Relaxed structures: R-3m Pt2Te3(0001) on Fm-3m Au(111)

7 cells of Pt2Te3(0001) on 13 of Au(111), with [1-540] along [3-41]; the film is strained by −1.3% and −1.3% in the plane and +2.1% along its normal. The learned potential PET-MAD placed the film on the substrate, for up to three pairs of terminations. DFT then relaxed up to 6 Å on each side of the interface, with the rest of the substrate held and the rest of the film rigid, and the same atoms of each slab alone.

The interface (65 Au, 28 Pt and 42 Te atoms), relaxed in r2SCAN+rVV10:
135
Lattice="-2.9074 10.0714 0 -7.2684 -7.5535 0 0 0 40.32" pbc="T T F"
Au -7.267 -5.878 6.538
Au -5.813 -3.36 6.538
Au -7.267 -0.842 6.538
Au -4.359 -0.842 6.538
Au -1.452 -0.842 6.538
Au -8.721 1.676 6.538
Au -5.813 1.676 6.538
Au -2.906 1.676 6.538
Au -7.267 4.194 6.538
Au -4.359 4.194 6.538
Au -1.452 4.194 6.538
Au -5.813 6.711 6.538
Au -2.906 6.711 6.538
Au -5.814 -5.04 8.966
Au -7.268 -2.522 8.966
Au -4.361 -2.522 8.966
Au -8.722 -0.004 8.966
Au -5.814 -0.004 8.966
Au -2.907 -0.004 8.966
Au -7.268 2.514 8.966
Au -4.361 2.514 8.966
Au -1.454 2.514 8.966
Au -5.814 5.032 8.966
Au -2.907 5.032 8.966
Au -4.361 7.549 8.966
Au -2.907 10.067 8.966
Au -7.268 -4.196 11.338
Au -4.361 -4.196 11.338
Au -8.722 -1.679 11.338
Au -5.815 -1.679 11.338
Au -2.907 -1.679 11.338
Au -7.268 0.839 11.338
Au -4.361 0.839 11.338
Au -1.454 0.839 11.338
Au -8.722 3.357 11.338
Au -5.815 3.357 11.338
Au -2.907 3.357 11.338
Au -4.361 5.875 11.338
Au -2.907 8.393 11.338
Au -7.263 -5.859 13.736
Au -5.812 -3.344 13.686
Au -7.254 -0.834 13.671
Au -4.348 -0.837 13.703
Au -1.431 -0.828 13.729
Au -8.707 1.685 13.69
Au -5.799 1.668 13.686
Au -2.895 1.674 13.743
Au -7.273 4.199 13.664
Au -4.341 4.185 13.668
Au -1.443 4.207 13.706
Au -5.799 6.733 13.661
Au -2.889 6.723 13.674
Au -5.807 5.044 15.986
Au -5.78 -5.022 16.095
Au -7.242 -2.509 16.073
Au -4.317 -2.523 16.067
Au -8.717 0.001 16.056
Au -5.803 0.001 16.071
Au -2.883 0.009 16.118
Au -10.152 2.528 16.117
Au -7.265 2.534 16.065
Au -4.367 2.545 16.098
Au -1.434 2.548 16.121
Au -2.912 5.045 16.076
Au -4.344 7.546 16.087
Te -4.937 -4.157 18.706
Te -7.196 -0.911 18.659
Te -5.513 2.676 18.711
Te -3.869 6.298 18.692
Te -3.236 -0.525 18.797
Te -9.508 2.34 18.796
Te -1.588 3.022 18.814
Pt -5.145 -1.869 20.137
Pt -7.402 1.356 20.141
Pt -5.75 4.966 20.104
Pt -1.801 5.342 20.144
Pt -6.789 -5.464 20.197
Pt -3.473 1.727 20.201
Pt -4.086 8.561 20.186
Te -3.068 -2.844 21.535
Te -7.596 3.649 21.544
Te -3.694 4.035 21.549
Te -7.003 -3.167 21.558
Te -9.271 0.048 21.555
Te -5.355 0.399 21.56
Te -1.394 0.767 21.613
Te -4.933 -4.129 24.256
Te -7.217 -0.891 24.256
Te -3.271 -0.532 24.256
Te -9.501 2.346 24.256
Te -5.556 2.705 24.256
Te -1.61 3.065 24.256
Te -3.894 6.302 24.256
Pt -6.802 -5.447 25.496
Pt -5.14 -1.851 25.496
Pt -7.425 1.387 25.496
Pt -3.479 1.746 25.496
Pt -5.763 4.984 25.496
Pt -1.818 5.343 25.496
Pt -4.102 8.581 25.496
Pt -7.009 -3.169 26.985
Pt -3.063 -2.81 26.985
Pt -9.293 0.068 26.985
Pt -5.348 0.427 26.985
Pt -1.402 0.787 26.985
Pt -7.632 3.665 26.985
Pt -3.686 4.024 26.985
Te -4.933 -4.129 28.225
Te -7.217 -0.891 28.225
Te -3.271 -0.532 28.225
Te -9.501 2.346 28.225
Te -5.556 2.706 28.225
Te -1.61 3.065 28.225
Te -3.894 6.303 28.225
Te -6.8 -5.458 30.953
Te -5.138 -1.861 30.953
Te -7.423 1.376 30.953
Te -3.477 1.736 30.953
Te -5.761 4.973 30.953
Te -1.816 5.333 30.953
Te -4.1 8.57 30.953
Pt -7.007 -3.179 32.355
Pt -3.061 -2.82 32.355
Pt -9.291 0.058 32.355
Pt -5.345 0.417 32.355
Pt -1.4 0.777 32.355
Pt -7.63 3.655 32.355
Pt -3.684 4.014 32.355
Te -4.931 -4.139 33.781
Te -7.215 -0.902 33.781
Te -3.27 -0.542 33.781
Te -9.5 2.335 33.781
Te -5.554 2.695 33.781
Te -1.608 3.055 33.781
Te -3.893 6.292 33.781

The strained slab of R-3m Pt2Te3(0001) alone (28 Pt and 42 Te atoms), relaxed in r2SCAN+rVV10:
70
Lattice="-2.9074 10.0714 0 -7.2684 -7.5535 0 0 0 28.8" pbc="T T F"
Te -4.903 -4.154 6.897
Te -7.188 -0.917 6.897
Te -3.242 -0.557 6.897
Te -9.472 2.321 6.897
Te -5.526 2.68 6.897
Te -1.581 3.04 6.897
Te -3.865 6.277 6.897
Pt -6.773 -5.472 8.309
Pt -5.112 -1.875 8.309
Pt -7.396 1.362 8.309
Pt -3.451 1.722 8.309
Pt -5.735 4.959 8.309
Pt -1.789 5.319 8.309
Pt -4.073 8.556 8.309
Te -6.98 -3.194 9.699
Te -3.035 -2.834 9.699
Te -9.265 0.043 9.699
Te -5.319 0.403 9.699
Te -1.373 0.763 9.699
Te -7.603 3.64 9.699
Te -3.658 4 9.699
Te -4.91 -4.144 12.415
Te -7.194 -0.907 12.415
Te -3.248 -0.547 12.415
Te -9.479 2.33 12.415
Te -5.533 2.69 12.415
Te -1.587 3.05 12.415
Te -3.872 6.287 12.415
Pt -6.779 -5.463 13.656
Pt -5.117 -1.866 13.656
Pt -7.402 1.371 13.656
Pt -3.456 1.731 13.656
Pt -5.74 4.968 13.656
Pt -1.795 5.328 13.656
Pt -4.079 8.565 13.656
Pt -6.986 -3.185 15.145
Pt -3.041 -2.825 15.145
Pt -9.271 0.052 15.145
Pt -5.325 0.412 15.145
Pt -1.379 0.772 15.145
Pt -7.609 3.649 15.145
Pt -3.664 4.009 15.145
Te -4.91 -4.144 16.384
Te -7.194 -0.907 16.384
Te -3.249 -0.547 16.384
Te -9.479 2.33 16.384
Te -5.533 2.69 16.384
Te -1.587 3.05 16.384
Te -3.872 6.287 16.384
Te -6.777 -5.474 19.113
Te -5.116 -1.877 19.113
Te -7.4 1.361 19.113
Te -3.454 1.72 19.113
Te -5.739 4.958 19.113
Te -1.793 5.317 19.113
Te -4.077 8.554 19.113
Pt -6.984 -3.195 20.515
Pt -3.038 -2.835 20.515
Pt -9.268 0.042 20.515
Pt -5.323 0.402 20.515
Pt -1.377 0.762 20.515
Pt -7.607 3.639 20.515
Pt -3.661 3.999 20.515
Te -4.908 -4.155 21.941
Te -7.192 -0.917 21.941
Te -3.247 -0.558 21.941
Te -9.477 2.32 21.941
Te -5.531 2.68 21.941
Te -1.585 3.039 21.941
Te -3.87 6.276 21.941
